Relaxed structures from a DFT study of these cases:
- a layer of atomic H on the Al/Rh-terminated RhAl(110) surface; 10.6 H atoms/nm²
- subsurface interstitial H under the Al/Rh-terminated RhAl(110) surface
- inward diffusion of H at the Al/Rh-terminated RhAl(110) surface
- outward diffusion of H at the Al/Rh-terminated RhAl(110) surface
- the transition state for diffusion of H into the Al/Rh-terminated RhAl(110) surface

They can include metastable forms, forms that only their symmetry keeps from distorting, and reference structures, such as a clean host or a free molecule. Many lattices were held, and may come from another functional. Learned potentials proposed many of the starting structures, and made any amorphous part.

A slab (36 Al, 8 H and 36 Rh atoms), relaxed in rev-vdW-DF2 with the first 24 atoms held:
80
Lattice="8.9631 0 0 -2.9877 8.4505 0 0 0 24.1" pbc="T T F"
Rh 4.482 0 5.5
Al 1.992 0.704 5.5
Rh -0.498 1.408 5.5
Al 5.975 2.113 5.5
Rh 3.486 2.817 5.5
Al 0.996 3.521 5.5
Rh -1.494 4.225 5.5
Al 4.979 4.929 5.5
Rh 2.49 5.634 5.5
Al 0 6.338 5.5
Rh -2.49 7.042 5.5
Al 3.984 7.746 5.5
Al 0 0 7.613
Rh 6.473 0.704 7.613
Al 3.984 1.408 7.613
Rh 1.494 2.113 7.613
Al -0.996 2.817 7.613
Rh 5.477 3.521 7.613
Al 2.988 4.225 7.613
Rh 0.498 4.929 7.613
Al -1.992 5.634 7.613
Rh 4.482 6.338 7.613
Al 1.992 7.042 7.613
Rh -0.498 7.746 7.613
Al 1.99 0.703 9.712
Rh -0.494 1.408 9.729
Al 5.976 2.112 9.7
Rh 3.479 2.814 9.728
Al 0.996 3.521 9.709
Rh -1.488 4.227 9.727
Al 4.98 4.93 9.7
Rh 2.488 5.635 9.728
Al 0 6.339 9.711
Rh -2.485 7.045 9.731
Al 3.984 7.747 9.701
Rh 1.488 8.448 9.732
Rh 6.474 0.704 11.818
Al 3.979 1.406 11.828
Rh 1.483 2.108 11.847
Al -0.994 2.815 11.827
Rh 5.478 3.521 11.809
Al 2.983 4.225 11.826
Rh 0.506 4.933 11.837
Al -1.992 5.636 11.827
Rh 4.482 6.339 11.819
Al 1.99 7.043 11.838
Al 5.972 8.449 11.842
Rh -0.503 7.745 11.855
Rh 4.498 0.012 13.936
Rh 8.435 1.402 13.945
Al 5.976 2.114 13.938
Rh 3.497 2.822 13.899
Rh -1.49 4.227 13.893
Al 4.978 4.93 13.937
Rh 2.506 5.635 13.938
Rh 6.444 7.029 13.943
Al 1.985 0.706 13.977
Al 0.996 3.517 13.971
Al -0.004 6.338 13.969
Al 3.978 7.746 13.952
Rh 5.459 3.518 15.982
Rh 0.454 4.91 16.041
Rh -0.54 7.733 16.04
Rh 6.445 0.701 16.064
Al 3.983 1.449 16.094
Rh 1.462 2.104 16.053
Al 7.925 2.832 16.114
Al 3.012 4.197 16.096
Al 6.951 5.593 16.116
Rh 4.456 6.328 16.064
Al 1.979 7.041 16.06
Al 5.961 8.445 16.101
H 2.382 0.824 17.078
H 1.374 3.677 17.082
H 0.407 6.475 17.071
H 5.448 0.357 17.321
H 7.427 1.071 17.324
H 3.478 5.935 17.321
H 5.429 6.704 17.327
H 5.87 3.668 17.547

A slab (36 Al, 8 H and 36 Rh atoms), relaxed in rev-vdW-DF2 with the first 24 atoms held:
80
Lattice="8.9631 0 0 -2.9877 8.4505 0 0 0 24.1" pbc="T T F"
Rh 4.482 0 5.5
Al 1.992 0.704 5.5
Rh -0.498 1.408 5.5
Al 5.975 2.113 5.5
Rh 3.486 2.817 5.5
Al 0.996 3.521 5.5
Rh -1.494 4.225 5.5
Al 4.979 4.929 5.5
Rh 2.49 5.634 5.5
Al 0 6.338 5.5
Rh -2.49 7.042 5.5
Al 3.984 7.746 5.5
Al 0 0 7.613
Rh 6.473 0.704 7.613
Al 3.984 1.408 7.613
Rh 1.494 2.113 7.613
Al -0.996 2.817 7.613
Rh 5.477 3.521 7.613
Al 2.988 4.225 7.613
Rh 0.498 4.929 7.613
Al -1.992 5.634 7.613
Rh 4.482 6.338 7.613
Al 1.992 7.042 7.613
Rh -0.498 7.746 7.613
Al 1.99 0.703 9.712
Rh -0.495 1.407 9.73
Al 5.975 2.112 9.7
Rh 3.478 2.814 9.729
Al 0.996 3.521 9.709
Rh -1.487 4.228 9.727
Al 4.979 4.929 9.7
Rh 2.488 5.635 9.728
Al 0.001 6.339 9.711
Rh -2.486 7.044 9.732
Al 3.983 7.746 9.701
Rh 1.489 8.449 9.733
Rh 6.473 0.703 11.822
Al 3.979 1.407 11.83
Rh 1.485 2.108 11.848
Al -0.993 2.816 11.826
Rh 5.478 3.521 11.807
Al 2.985 4.223 11.829
Rh 0.509 4.934 11.838
Al -1.991 5.636 11.826
Rh 4.479 6.338 11.82
Al 1.991 7.042 11.839
Al 5.973 8.449 11.839
Rh -0.501 7.746 11.854
Rh 4.495 0.012 13.937
Rh 8.44 1.403 13.941
Al 5.977 2.113 13.939
Rh 3.502 2.823 13.906
Rh -1.49 4.228 13.891
Al 4.979 4.929 13.935
Rh 2.509 5.633 13.943
Rh 6.446 7.027 13.938
Al 1.986 0.708 13.976
Al 0.998 3.516 13.973
Al 0.001 6.338 13.967
Al 3.977 7.745 13.956
Rh 5.466 3.519 15.982
Rh 0.479 4.919 16.039
Rh -0.51 7.747 16.036
Al 8.956 -0.001 16.091
Rh 6.453 0.702 16.061
Al 3.989 1.445 16.105
Rh 1.462 2.106 16.055
Al 7.933 2.83 16.101
Al 3.015 4.204 16.11
Al 6.943 5.589 16.09
Rh 4.473 6.331 16.064
Al 1.969 7.036 16.078
H 2.395 0.819 17.088
H 1.385 3.692 17.092
H -0.451 6.184 17.081
H 5.469 0.369 17.327
H 7.438 1.065 17.318
H 3.506 5.941 17.328
H 5.457 6.715 17.319
H 5.955 3.696 17.525

A slab (36 Al, 8 H and 36 Rh atoms), relaxed in rev-vdW-DF2 with the first 24 atoms held:
80
Lattice="8.9631 0 0 -2.9877 8.4505 0 0 0 24.1" pbc="T T F"
Rh 4.482 0 5.5
Al 1.992 0.704 5.5
Rh -0.498 1.408 5.5
Al 5.975 2.113 5.5
Rh 3.486 2.817 5.5
Al 0.996 3.521 5.5
Rh -1.494 4.225 5.5
Al 4.979 4.929 5.5
Rh 2.49 5.634 5.5
Al 0 6.338 5.5
Rh -2.49 7.042 5.5
Al 3.984 7.746 5.5
Al 0 0 7.613
Rh 6.473 0.704 7.613
Al 3.984 1.408 7.613
Rh 1.494 2.113 7.613
Al -0.996 2.817 7.613
Rh 5.477 3.521 7.613
Al 2.988 4.225 7.613
Rh 0.498 4.929 7.613
Al -1.992 5.634 7.613
Rh 4.482 6.338 7.613
Al 1.992 7.042 7.613
Rh -0.498 7.746 7.613
Rh 4.486 0.001 9.731
Al 1.992 0.704 9.703
Rh 8.459 1.407 9.731
Al 5.977 2.114 9.706
Rh 3.489 2.817 9.731
Al 0.995 3.52 9.704
Rh -1.489 4.226 9.731
Al 4.98 4.929 9.703
Rh 2.483 5.633 9.73
Al 0.001 6.339 9.706
Rh -2.486 7.042 9.731
Al 3.983 7.745 9.704
Al 8.961 0.001 11.829
Rh 6.474 0.705 11.844
Al 3.986 1.402 11.832
Rh 1.488 2.11 11.815
Al -0.997 2.821 11.841
Rh 5.484 3.522 11.831
Al 2.986 4.226 11.829
Rh 0.499 4.93 11.844
Al -1.99 5.627 11.832
Rh 4.476 6.335 11.815
Al 1.991 7.046 11.84
Rh -0.491 7.748 11.831
Al 1.993 0.709 13.949
Rh -0.479 1.42 13.937
Rh 3.471 2.81 13.894
Al 4.98 4.934 13.949
Rh 2.509 5.646 13.936
Rh 6.459 7.035 13.894
Al 5.964 2.098 13.965
Al 0.998 3.529 13.96
Rh 7.467 4.217 13.951
Al -0.011 6.323 13.965
Al 3.986 7.754 13.959
Rh 1.492 8.443 13.951
Rh 1.497 2.115 16.043
Rh 5.451 3.516 15.993
Rh 4.485 6.339 16.042
Rh -0.526 7.744 15.993
Al 0.025 0.002 16.059
Rh 6.446 0.698 16.076
Al 7.883 2.784 16.118
Al 3.013 4.228 16.058
Rh 0.47 4.925 16.075
Al 1.907 7.01 16.119
Al 3.962 1.408 16.162
Al 6.949 5.633 16.161
H 0.495 3.304 17.024
H 3.482 7.529 17.024
H 7.134 1.327 17.433
H 2.423 2.061 17.401
H 4.7 3.284 17.428
H 1.156 5.559 17.432
H 5.411 6.282 17.4
H -1.285 7.519 17.425

A slab (36 Al, 8 H and 36 Rh atoms), relaxed in rev-vdW-DF2 with the first 24 atoms held:
80
Lattice="8.9631 0 0 -2.9877 8.4505 0 0 0 24.1" pbc="T T F"
Rh 4.482 0 5.5
Al 1.992 0.704 5.5
Rh -0.498 1.408 5.5
Al 5.975 2.113 5.5
Rh 3.486 2.817 5.5
Al 0.996 3.521 5.5
Rh -1.494 4.225 5.5
Al 4.979 4.929 5.5
Rh 2.49 5.634 5.5
Al 0 6.338 5.5
Rh -2.49 7.042 5.5
Al 3.984 7.746 5.5
Al 0 0 7.613
Rh 6.473 0.704 7.613
Al 3.984 1.408 7.613
Rh 1.494 2.113 7.613
Al -0.996 2.817 7.613
Rh 5.477 3.521 7.613
Al 2.988 4.225 7.613
Rh 0.498 4.929 7.613
Al -1.992 5.634 7.613
Rh 4.482 6.338 7.613
Al 1.992 7.042 7.613
Rh -0.498 7.746 7.613
Al 1.993 0.705 9.709
Rh -0.494 1.41 9.728
Al 5.975 2.113 9.7
Rh 3.486 2.819 9.727
Al 0.997 3.522 9.711
Rh -1.489 4.228 9.731
Al 4.98 4.93 9.701
Rh 2.483 5.631 9.731
Al 0 6.337 9.712
Rh -2.485 7.042 9.729
Al 3.983 7.746 9.7
Rh 1.488 8.448 9.728
Rh 6.471 0.704 11.814
Al 3.982 1.408 11.83
Rh 1.508 2.118 11.833
Al -0.994 2.82 11.823
Rh 5.478 3.521 11.818
Al 2.989 4.227 11.839
Al -1.993 5.635 11.838
Rh 4.479 6.338 11.814
Al 1.989 7.04 11.831
Rh -0.502 7.743 11.847
Al -2.983 8.449 11.824
Rh 0.497 4.93 11.856
Rh 4.492 0.003 13.909
Rh -0.483 1.412 13.886
Al 5.977 2.11 13.942
Rh 3.507 2.823 13.942
Rh 7.442 4.214 13.936
Al 4.976 4.931 13.946
Rh 2.514 5.645 13.943
Rh 6.443 7.037 13.941
Al 3.983 7.751 13.94
Al 1.999 0.7 13.971
Al 0.996 3.522 13.966
Al -0.001 6.341 13.977
Rh 6.462 0.705 15.978
Rh 1.477 2.1 16.034
Rh 0.487 4.922 16.035
Al 8.915 0.023 16.085
Al 3.999 1.383 16.117
Al 7.958 2.781 16.091
Rh 5.468 3.518 16.06
Al 2.989 4.228 16.075
Al 6.958 5.625 16.07
Rh 4.478 6.344 16.063
Al 1.988 7.072 16.119
Rh -0.469 7.751 16.054
H 1.547 0.56 17.082
H 1.432 3.664 17.083
H -0.443 6.175 17.087
H 4.506 3.139 17.329
H 6.462 3.883 17.312
H 3.499 6.003 17.331
H 5.484 6.734 17.307
H 7.147 0.958 17.448

A slab (36 Al, 8 H and 36 Rh atoms), relaxed in rev-vdW-DF2 with the first 24 atoms held:
80
Lattice="8.9631 0 0 -2.9877 8.4505 0 0 0 24.1" pbc="T T F"
Rh 4.482 0 5.5
Al 1.992 0.704 5.5
Rh -0.498 1.408 5.5
Al 5.975 2.113 5.5
Rh 3.486 2.817 5.5
Al 0.996 3.521 5.5
Rh -1.494 4.225 5.5
Al 4.979 4.929 5.5
Rh 2.49 5.634 5.5
Al 0 6.338 5.5
Rh -2.49 7.042 5.5
Al 3.984 7.746 5.5
Al 0 0 7.613
Rh 6.473 0.704 7.613
Al 3.984 1.408 7.613
Rh 1.494 2.113 7.613
Al -0.996 2.817 7.613
Rh 5.477 3.521 7.613
Al 2.988 4.225 7.613
Rh 0.498 4.929 7.613
Al -1.992 5.634 7.613
Rh 4.482 6.338 7.613
Al 1.992 7.042 7.613
Rh -0.498 7.746 7.613
Al 1.992 0.704 9.71
Rh -0.494 1.408 9.731
Al 5.976 2.112 9.702
Rh 3.483 2.816 9.728
Al 0.997 3.521 9.708
Rh -1.488 4.228 9.729
Al 4.98 4.93 9.702
Rh 2.488 5.633 9.73
Al 0.001 6.338 9.71
Rh -2.486 7.043 9.732
Al 3.983 7.746 9.702
Rh 1.488 8.448 9.732
Rh 6.472 0.702 11.822
Al 3.981 1.408 11.832
Rh 1.499 2.113 11.841
Al -0.994 2.817 11.821
Rh 5.477 3.521 11.815
Al 2.988 4.225 11.834
Rh 0.505 4.932 11.842
Al 6.968 5.637 11.831
Rh 4.478 6.338 11.824
Al 1.99 7.04 11.835
Al 5.975 8.445 11.832
Rh -0.502 7.743 11.854
Rh 4.492 0.011 13.93
Rh 8.463 1.408 13.908
Al 5.982 2.114 13.941
Rh 3.511 2.818 13.933
Rh 7.459 4.224 13.905
Rh 2.506 5.638 13.944
Al 1.979 0.695 13.972
Al 1.002 3.521 13.963
Al 4.975 4.92 13.952
Al -0.006 6.34 13.968
Rh 6.434 7.025 13.952
Al 3.974 7.751 13.959
Rh 1.452 2.093 16.048
Al -0.99 2.817 16.041
Rh 0.474 4.926 16.029
Al 8.921 0.012 16.111
Rh 6.451 0.705 16.051
Al 3.923 1.38 16.057
Rh 5.468 3.509 16.052
Al 2.981 4.207 16.095
Al 6.933 5.591 16.103
Rh 4.444 6.325 16.076
Al 1.956 7.052 16.106
Rh -0.529 7.733 16.053
H 5.44 1.93 17.025
H 2.331 0.819 17.107
H 1.373 3.684 17.084
H -0.469 6.155 17.098
H 5.452 6.714 17.314
H 7.369 0.762 17.41
H 6.224 4.056 17.407
H 3.492 5.962 17.352

A slab (36 Al, 8 H and 36 Rh atoms), relaxed in rev-vdW-DF2 with the first 24 atoms held:
80
Lattice="8.9631 0 0 -2.9877 8.4505 0 0 0 24.1" pbc="T T F"
Rh 4.482 0 5.5
Al 1.992 0.704 5.5
Rh -0.498 1.408 5.5
Al 5.975 2.113 5.5
Rh 3.486 2.817 5.5
Al 0.996 3.521 5.5
Rh -1.494 4.225 5.5
Al 4.979 4.929 5.5
Rh 2.49 5.634 5.5
Al 0 6.338 5.5
Rh -2.49 7.042 5.5
Al 3.984 7.746 5.5
Al 0 0 7.613
Rh 6.473 0.704 7.613
Al 3.984 1.408 7.613
Rh 1.494 2.113 7.613
Al -0.996 2.817 7.613
Rh 5.477 3.521 7.613
Al 2.988 4.225 7.613
Rh 0.498 4.929 7.613
Al -1.992 5.634 7.613
Rh 4.482 6.338 7.613
Al 1.992 7.042 7.613
Rh -0.498 7.746 7.613
Al 1.992 0.704 9.709
Rh -0.493 1.41 9.728
Al 5.975 2.113 9.7
Rh 3.484 2.818 9.728
Al 0.996 3.522 9.711
Rh -1.488 4.228 9.731
Al 4.979 4.93 9.701
Rh 2.483 5.631 9.732
Al -0.001 6.337 9.712
Rh -2.487 7.041 9.73
Al 3.983 7.746 9.7
Rh 1.488 8.449 9.729
Rh 6.473 0.704 11.813
Al 3.979 1.409 11.828
Rh 1.503 2.117 11.838
Al -0.996 2.82 11.826
Rh 5.477 3.521 11.816
Al 2.987 4.225 11.839
Al 6.969 5.633 11.84
Rh 4.479 6.338 11.818
Al 1.987 7.04 11.829
Rh -0.507 7.742 11.845
Al -2.985 8.449 11.826
Rh 0.495 4.929 11.856
Rh 4.49 0.005 13.901
Rh -0.492 1.411 13.891
Al 5.975 2.112 13.94
Rh 3.507 2.82 13.944
Rh 7.437 4.212 13.941
Al 4.974 4.928 13.948
Rh 2.508 5.643 13.939
Rh 6.445 7.034 13.941
Al 3.984 7.746 13.941
Al 1.991 0.702 13.972
Al 0.993 3.52 13.971
Al -0.003 6.341 13.974
Rh 6.456 0.698 15.983
Rh 1.448 2.096 16.044
Rh 0.485 4.928 16.035
Rh -0.501 7.749 16.048
Al 8.924 0.022 16.103
Al 4.012 1.379 16.107
Al 7.952 2.774 16.105
Rh 5.46 3.512 16.066
Al 2.981 4.23 16.069
Al 6.951 5.623 16.081
Rh 4.471 6.337 16.062
Al 1.982 7.074 16.11
H 2.376 0.858 17.087
H 1.413 3.669 17.078
H -0.451 6.18 17.092
H 4.485 3.113 17.325
H 6.446 3.897 17.321
H 3.49 5.991 17.327
H 5.461 6.717 17.315
H 6.911 0.863 17.535

A slab (36 Al, 8 H and 36 Rh atoms), relaxed in rev-vdW-DF2 with the first 24 atoms held:
80
Lattice="8.9631 0 0 -2.9877 8.4505 0 0 0 24.1" pbc="T T F"
Rh 4.482 0 5.5
Al 1.992 0.704 5.5
Rh -0.498 1.408 5.5
Al 5.975 2.113 5.5
Rh 3.486 2.817 5.5
Al 0.996 3.521 5.5
Rh -1.494 4.225 5.5
Al 4.979 4.929 5.5
Rh 2.49 5.634 5.5
Al 0 6.338 5.5
Rh -2.49 7.042 5.5
Al 3.984 7.746 5.5
Al 0 0 7.613
Rh 6.473 0.704 7.613
Al 3.984 1.408 7.613
Rh 1.494 2.113 7.613
Al -0.996 2.817 7.613
Rh 5.477 3.521 7.613
Al 2.988 4.225 7.613
Rh 0.498 4.929 7.613
Al -1.992 5.634 7.613
Rh 4.482 6.338 7.613
Al 1.992 7.042 7.613
Rh -0.498 7.746 7.613
Al 1.991 0.703 9.707
Rh 8.464 1.408 9.729
Al 5.975 2.112 9.703
Rh 3.489 2.818 9.729
Al 0.998 3.522 9.706
Rh -1.49 4.228 9.73
Al 4.98 4.93 9.702
Rh 2.489 5.635 9.73
Al 0 6.338 9.708
Rh -2.487 7.041 9.731
Al 3.981 7.746 9.702
Rh 1.488 8.448 9.732
Rh 6.461 0.7 11.826
Al 3.978 1.403 11.835
Rh 1.5 2.113 11.824
Al -0.993 2.822 11.823
Rh 5.484 3.525 11.828
Al 2.988 4.225 11.835
Rh 0.51 4.935 11.834
Al -1.988 5.632 11.836
Rh 4.478 6.338 11.822
Al 1.984 7.043 11.845
Rh -0.507 7.74 11.845
Al 5.974 8.448 11.826
Rh -0.498 1.416 13.888
Al 5.974 2.115 13.943
Rh 3.5 2.816 13.916
Rh -1.451 4.229 13.925
Rh 2.505 5.637 13.943
Rh 6.44 7.032 13.934
Al 3.964 7.751 13.948
Rh 1.466 8.449 13.945
Al 1.979 0.708 13.963
Al 1.013 3.513 13.957
Al 4.987 4.928 13.95
Al -0.002 6.336 13.979
Rh 6.425 0.706 15.986
Rh 1.468 2.091 16.023
Rh 5.46 3.527 15.988
Rh 4.457 6.344 16.046
Al 8.899 0.021 16.05
Al 7.879 2.77 16.093
Al 3.01 4.19 16.089
Rh 0.494 4.913 16.064
Al 6.948 5.614 16.124
Al 1.967 7.051 16.145
Rh -0.53 7.72 16.071
Al 4.011 1.432 16.15
H 0.455 3.329 17.038
H 2.408 0.858 17.055
H 3.516 5.993 17.325
H 5.422 6.761 17.296
H 7.148 1.043 17.424
H 6.179 3.807 17.439
H 1.224 5.495 17.404
H -1.207 7.04 17.402

A slab (36 Al, 8 H and 36 Rh atoms), relaxed in rev-vdW-DF2 with the first 24 atoms held:
80
Lattice="8.9631 0 0 -2.9877 8.4505 0 0 0 24.1" pbc="T T F"
Rh 4.482 0 5.5
Al 1.992 0.704 5.5
Rh -0.498 1.408 5.5
Al 5.975 2.113 5.5
Rh 3.486 2.817 5.5
Al 0.996 3.521 5.5
Rh -1.494 4.225 5.5
Al 4.979 4.929 5.5
Rh 2.49 5.634 5.5
Al 0 6.338 5.5
Rh -2.49 7.042 5.5
Al 3.984 7.746 5.5
Al 0 0 7.613
Rh 6.473 0.704 7.613
Al 3.984 1.408 7.613
Rh 1.494 2.113 7.613
Al -0.996 2.817 7.613
Rh 5.477 3.521 7.613
Al 2.988 4.225 7.613
Rh 0.498 4.929 7.613
Al -1.992 5.634 7.613
Rh 4.482 6.338 7.613
Al 1.992 7.042 7.613
Rh -0.498 7.746 7.613
Al 1.991 0.704 9.709
Rh -0.496 1.408 9.729
Al 5.976 2.112 9.701
Rh 3.485 2.816 9.726
Al 0.997 3.522 9.709
Rh -1.487 4.229 9.73
Al 4.979 4.93 9.702
Rh 2.487 5.634 9.729
Al 0 6.338 9.713
Rh -2.488 7.042 9.733
Al 3.983 7.745 9.703
Rh 1.487 8.448 9.731
Rh 6.471 0.703 11.819
Al 3.979 1.407 11.833
Rh 1.5 2.112 11.833
Al -0.991 2.818 11.821
Rh 5.479 3.52 11.814
Al 2.989 4.218 11.831
Rh 0.51 4.934 11.849
Al 6.97 5.635 11.835
Rh 4.474 6.336 11.826
Al 1.986 7.046 11.833
Al 5.974 8.449 11.833
Rh -0.508 7.745 11.851
Rh 4.488 0.004 13.922
Rh -0.489 1.414 13.902
Al 5.981 2.112 13.933
Rh 3.5 2.824 13.924
Rh -1.489 4.222 13.902
Rh 2.53 5.643 13.938
Rh 6.439 7.033 13.947
Al 1.992 0.708 13.982
Al 0.996 3.505 13.967
Al 4.989 4.92 13.952
Al -0.016 6.349 13.97
Al 3.982 7.759 13.959
H 1.921 5.458 15.533
Rh 6.46 0.72 15.997
Rh 5.481 3.497 15.998
Al 8.923 0.014 16.099
Al 4.004 1.416 16.137
Rh 1.45 2.105 16.061
Al 7.921 2.78 16.143
Rh 0.4 4.895 16.066
Al 6.908 5.601 16.091
Rh 4.452 6.328 16.071
Rh -0.504 7.742 16.059
Al 3.099 4.085 16.216
Al 1.968 7.229 16.232
H 2.302 0.816 17.102
H 1.423 3.672 17.1
H -0.506 6.221 17.106
H 3.43 5.926 17.306
H 5.419 6.71 17.333
H 7.063 0.994 17.49
H 6.076 3.66 17.508

A slab (36 Al, 8 H and 36 Rh atoms), relaxed in rev-vdW-DF2 with the first 24 atoms held:
80
Lattice="8.9631 0 0 -2.9877 8.4505 0 0 0 24.1" pbc="T T F"
Rh 4.482 0 5.5
Al 1.992 0.704 5.5
Rh -0.498 1.408 5.5
Al 5.975 2.113 5.5
Rh 3.486 2.817 5.5
Al 0.996 3.521 5.5
Rh -1.494 4.225 5.5
Al 4.979 4.929 5.5
Rh 2.49 5.634 5.5
Al 0 6.338 5.5
Rh -2.49 7.042 5.5
Al 3.984 7.746 5.5
Al 0 0 7.613
Rh 6.473 0.704 7.613
Al 3.984 1.408 7.613
Rh 1.494 2.113 7.613
Al -0.996 2.817 7.613
Rh 5.477 3.521 7.613
Al 2.988 4.225 7.613
Rh 0.498 4.929 7.613
Al -1.992 5.634 7.613
Rh 4.482 6.338 7.613
Al 1.992 7.042 7.613
Rh -0.498 7.746 7.613
Al 1.989 0.704 9.712
Rh -0.494 1.407 9.734
Al 5.977 2.112 9.701
Rh 3.481 2.815 9.726
Al 0.996 3.52 9.712
Rh -1.484 4.228 9.725
Al 4.98 4.93 9.7
Rh 2.486 5.636 9.729
Al -0.001 6.337 9.711
Rh -2.49 7.043 9.733
Al 3.982 7.747 9.703
Rh 1.488 8.445 9.731
Al -0.001 0.001 11.84
Rh 6.473 0.7 11.827
Al 3.982 1.395 11.813
Al -0.992 2.816 11.827
Rh 5.487 3.523 11.802
Al 2.982 4.235 11.82
Rh 0.502 4.933 11.846
Al 6.967 5.632 11.829
Rh 4.473 6.34 11.826
Al 1.984 7.039 11.848
Rh -0.509 7.738 11.849
Rh 1.498 2.113 11.85
Rh 4.478 0.012 13.922
Rh -0.484 1.415 13.928
Al 5.986 2.106 13.943
Rh 3.538 2.832 13.853
Rh 7.457 4.224 13.908
Al 4.974 4.936 13.947
Rh 6.435 7.021 13.947
Al 1.973 0.667 13.987
Al 0.965 3.532 13.986
Rh 2.497 5.625 13.962
Al -0.005 6.338 13.983
Al 3.97 7.742 13.958
H 2.456 2.393 15.044
Rh 6.438 0.694 15.996
Rh 5.413 3.498 15.99
Al 7.852 2.809 16.129
Rh 0.463 4.901 16.052
Al 6.918 5.579 16.094
Rh 4.454 6.33 16.081
Al 1.961 7.059 16.112
Rh -0.512 7.755 16.059
Al 5.905 8.422 16.103
Al 4.037 1.369 16.241
Rh 1.324 2.064 16.235
Al 2.995 4.236 16.171
H -0.525 6.164 17.094
H 2.368 0.804 17.155
H 1.396 3.735 17.15
H 5.457 6.711 17.325
H 3.482 6.017 17.358
H 7.063 0.952 17.485
H 5.963 3.675 17.512

A slab (36 Al, 8 H and 36 Rh atoms), relaxed in rev-vdW-DF2 with the first 24 atoms held:
80
Lattice="8.9631 0 0 -2.9877 8.4505 0 0 0 24.1" pbc="T T F"
Rh 4.482 0 5.5
Al 1.992 0.704 5.5
Rh -0.498 1.408 5.5
Al 5.975 2.113 5.5
Rh 3.486 2.817 5.5
Al 0.996 3.521 5.5
Rh -1.494 4.225 5.5
Al 4.979 4.929 5.5
Rh 2.49 5.634 5.5
Al 0 6.338 5.5
Rh -2.49 7.042 5.5
Al 3.984 7.746 5.5
Al 0 0 7.613
Rh 6.473 0.704 7.613
Al 3.984 1.408 7.613
Rh 1.494 2.113 7.613
Al -0.996 2.817 7.613
Rh 5.477 3.521 7.613
Al 2.988 4.225 7.613
Rh 0.498 4.929 7.613
Al -1.992 5.634 7.613
Rh 4.482 6.338 7.613
Al 1.992 7.042 7.613
Rh -0.498 7.746 7.613
Al 1.992 0.706 9.711
Rh -0.495 1.408 9.727
Al 5.974 2.112 9.703
Rh 3.483 2.817 9.731
Al 0.999 3.522 9.711
Rh -1.489 4.229 9.727
Al 4.977 4.928 9.702
Rh 2.487 5.633 9.733
Al 0.002 6.338 9.713
Rh -2.487 7.043 9.727
Al 3.98 7.746 9.702
Rh 1.489 8.448 9.734
Rh 6.473 0.705 11.827
Al 3.975 1.407 11.835
Rh 1.497 2.115 11.845
Al -0.991 2.819 11.808
Rh 5.478 3.519 11.823
Al 2.985 4.223 11.844
Rh 0.507 4.931 11.85
Al 6.966 5.643 11.815
Rh 4.473 6.335 11.824
Al 1.988 7.039 11.843
Al 5.978 8.44 11.816
Rh -0.503 7.744 11.85
Rh 4.487 0.002 13.926
Rh -0.464 1.358 13.906
Al 5.931 2.095 13.942
Rh 3.492 2.819 13.94
Rh -1.51 4.288 13.902
Rh 6.444 7.031 13.937
Al 2.006 0.702 13.994
Al 1.015 3.527 13.988
Al 4.965 4.93 13.959
Rh 2.502 5.637 13.964
Al 0.008 6.35 13.986
Al 3.973 7.737 13.964
H 7.774 2.752 14.504
Rh 6.444 0.709 15.999
Rh 5.469 3.5 16.003
Rh 1.414 2.108 16.081
Al 3.015 4.199 16.115
Rh 0.45 4.886 16.06
Al 6.929 5.611 16.101
Rh 4.461 6.332 16.089
Al 1.97 7.065 16.125
Rh -0.503 7.746 16.064
Al 5.942 8.447 16.107
Al 3.997 1.412 16.156
Al 7.898 2.775 16.493
H 2.326 0.822 17.103
H 1.396 3.695 17.1
H -0.469 6.198 17.098
H 5.454 6.725 17.336
H 3.492 5.97 17.354
H 7.111 1.042 17.478
H 6.195 3.672 17.482

A slab (36 Al, 8 H and 36 Rh atoms), relaxed in rev-vdW-DF2 with the first 24 atoms held:
80
Lattice="8.9631 0 0 -2.9877 8.4505 0 0 0 24.1" pbc="T T F"
Rh 4.482 0 5.5
Al 1.992 0.704 5.5
Rh -0.498 1.408 5.5
Al 5.975 2.113 5.5
Rh 3.486 2.817 5.5
Al 0.996 3.521 5.5
Rh -1.494 4.225 5.5
Al 4.979 4.929 5.5
Rh 2.49 5.634 5.5
Al 0 6.338 5.5
Rh -2.49 7.042 5.5
Al 3.984 7.746 5.5
Al 0 0 7.613
Rh 6.473 0.704 7.613
Al 3.984 1.408 7.613
Rh 1.494 2.113 7.613
Al -0.996 2.817 7.613
Rh 5.477 3.521 7.613
Al 2.988 4.225 7.613
Rh 0.498 4.929 7.613
Al -1.992 5.634 7.613
Rh 4.482 6.338 7.613
Al 1.992 7.042 7.613
Rh -0.498 7.746 7.613
Al 1.991 0.704 9.712
Rh -0.493 1.408 9.73
Al 5.976 2.112 9.7
Rh 3.485 2.818 9.725
Al 0.997 3.522 9.711
Rh -1.49 4.228 9.73
Al 4.979 4.931 9.702
Rh 2.485 5.637 9.729
Al -0.002 6.338 9.713
Rh -2.486 7.042 9.733
Al 3.984 7.743 9.699
Rh 1.487 8.446 9.731
Rh 6.475 0.695 11.811
Al 3.98 1.399 11.823
Rh 1.501 2.118 11.838
Al -0.987 2.819 11.818
Rh 5.474 3.518 11.821
Al 2.981 4.239 11.82
Rh 0.502 4.937 11.847
Al 6.965 5.634 11.837
Rh 4.474 6.339 11.825
Al -2.982 8.445 11.834
Al 1.983 7.045 11.85
Rh -0.508 7.742 11.858
Rh 4.479 0.01 13.926
Rh -0.475 1.4 13.904
Al 6.049 2.088 13.893
Rh 3.449 2.826 13.886
Rh 7.457 4.219 13.912
Al 4.969 4.934 13.95
Al 2.001 0.687 14
Al 0.978 3.52 13.982
Rh 2.498 5.637 13.957
Al -0.008 6.342 13.986
Rh 6.435 7.024 13.96
Al 3.966 7.749 13.963
H 4.578 2.392 15.054
Rh 6.435 0.723 16.012
Rh 5.421 3.498 16.038
Rh 0.45 4.897 16.048
Al 8.886 0.002 16.085
Rh 1.499 2.074 16.069
Al 7.934 2.78 16.096
Al 2.956 4.22 16.137
Al 6.923 5.57 16.099
Rh 4.451 6.329 16.083
Al 1.966 7.057 16.11
Rh -0.499 7.732 16.082
Al 3.971 1.278 16.508
H 1.494 0.54 17.101
H 1.334 3.667 17.108
H -0.485 6.149 17.101
H 5.449 6.75 17.32
H 7.176 1.065 17.441
H 3.478 6.001 17.358
H 6.141 3.903 17.453
